Relaxed structures: In0.875Ga0.125As/In0.8125Al0.1875As0.875P0.125 on In0.875Al0.125As(001)

Each layer is strained to the substrate's lattice, and an alloy is one quasirandom cell.

Bulk In0.8125Al0.1875As0.875P0.125, strained in its (001) plane (3 Al, 14 As, 13 In and 2 P atoms), relaxed in r2SCAN+rVV10:
32
Lattice="8.5334 0 0 0 8.5334 0 0 0 11.8272" pbc="T T T"
In 0.011 4.321 0.756
In 4.256 4.328 0.77
In 0.017 8.479 0.766
In 4.25 8.472 0.78
As 2.125 4.376 2.324
As 6.408 4.387 2.295
As 2.125 8.423 2.325
As 6.408 8.415 2.296
In 2.131 2.128 3.711
In 6.403 2.135 3.695
Al 2.082 6.406 3.74
Al 6.451 6.401 3.726
As 4.272 6.41 4.999
P 8.528 6.41 5.011
As 0.002 2.126 5.218
As 4.264 2.125 5.214
In 4.248 4.332 6.622
In 0.018 4.366 6.589
In 8.512 8.436 6.624
In 4.29 8.469 6.658
As 6.408 4.279 8.097
P 6.409 8.513 8.092
As 2.124 4.383 8.181
As 2.126 8.419 8.176
In 2.129 2.132 9.603
In 6.406 2.086 9.567
Al 2.132 6.405 9.597
In 6.399 6.439 9.572
As 0.094 6.407 10.985
As 4.171 6.407 10.986
As 4.277 2.127 11.133
As 8.524 2.127 11.13

A superlattice of the two layers (5 Al, 45 As, 3 Ga, 40 In and 3 P atoms), relaxed in r2SCAN:
96
Lattice="8.5334 0 0 0 8.5334 0 0 0 35.8349" pbc="T T T"
In -0.001 4.343 0.675
Ga 4.268 4.311 0.712
In 0.001 8.447 0.665
In 4.266 8.487 0.704
As 2.222 4.285 2.133
As 6.311 4.297 2.124
As 2.122 8.518 2.215
As 6.412 8.507 2.204
In 2.139 2.153 3.714
In 6.395 2.153 3.674
In 2.15 6.381 3.724
In 6.383 6.381 3.724
As 8.511 2.14 5.248
As 8.531 6.389 5.233
As 4.289 2.131 5.253
As 4.268 6.4 5.26
In 4.291 4.275 6.784
In 8.507 4.279 6.784
In 4.289 8.523 6.791
In 8.506 8.515 6.793
As 2.142 0.002 8.297
As 2.133 4.263 8.267
As 6.398 4.36 8.361
As 6.384 8.43 8.391
In 2.156 2.149 9.808
In 6.382 2.145 9.806
In 2.15 6.382 9.808
Ga 6.379 6.375 9.813
As 8.432 6.398 11.211
As 0.001 2.128 11.289
As 4.362 6.305 11.292
As 4.271 2.227 11.37
Ga 4.292 4.277 12.761
In 8.514 4.279 12.774
In 4.29 8.518 12.773
In 8.51 8.515 12.78
As 2.24 4.275 14.177
As 6.297 4.252 14.223
As 6.396 0.018 14.328
As 2.137 8.532 14.277
In 2.166 2.162 15.787
In 6.369 2.164 15.842
In 2.159 6.376 15.761
In 6.377 6.373 15.775
As 0.015 2.16 17.331
As 0.004 6.373 17.26
As 4.264 6.395 17.316
As 4.252 2.143 17.41
In 0.001 8.5 18.809
In 0.007 4.302 18.865
In 4.261 4.317 18.907
In 4.267 8.489 18.887
As 2.117 4.379 20.434
As 6.417 4.373 20.421
As 2.109 8.423 20.391
As 6.426 8.435 20.399
In 2.127 2.119 21.805
In 6.408 2.133 21.827
Al 2.075 6.417 21.834
Al 6.46 6.409 21.823
As 4.271 6.418 23.094
P 8.529 6.416 23.118
As 0.013 2.127 23.334
As 4.255 2.126 23.323
In 4.245 4.34 24.727
In 0.021 4.37 24.7
In 8.514 8.439 24.736
In 4.288 8.468 24.765
As 6.409 4.281 26.208
P 6.408 8.515 26.198
As 2.124 4.386 26.298
As 2.126 8.421 26.287
In 2.127 2.13 27.72
In 6.408 2.083 27.68
Al 2.129 6.411 27.71
In 6.404 6.445 27.684
As 0.096 6.424 29.108
As 4.171 6.414 29.089
As 4.278 2.122 29.246
As 8.523 2.112 29.256
In 0.009 4.323 30.684
In 4.257 4.334 30.691
In 4.246 8.467 30.725
In 0.022 8.477 30.756
As 2.128 4.38 32.238
As 6.405 4.398 32.214
As 2.151 8.422 32.312
As 6.385 8.404 32.268
In 6.376 2.156 33.618
In 2.157 2.161 33.66
Al 2.098 6.371 33.696
Al 6.435 6.376 33.691
P 0 6.389 34.937
As 4.266 6.296 35.023
As 8.523 2.132 35.104
As 4.277 2.237 35.198
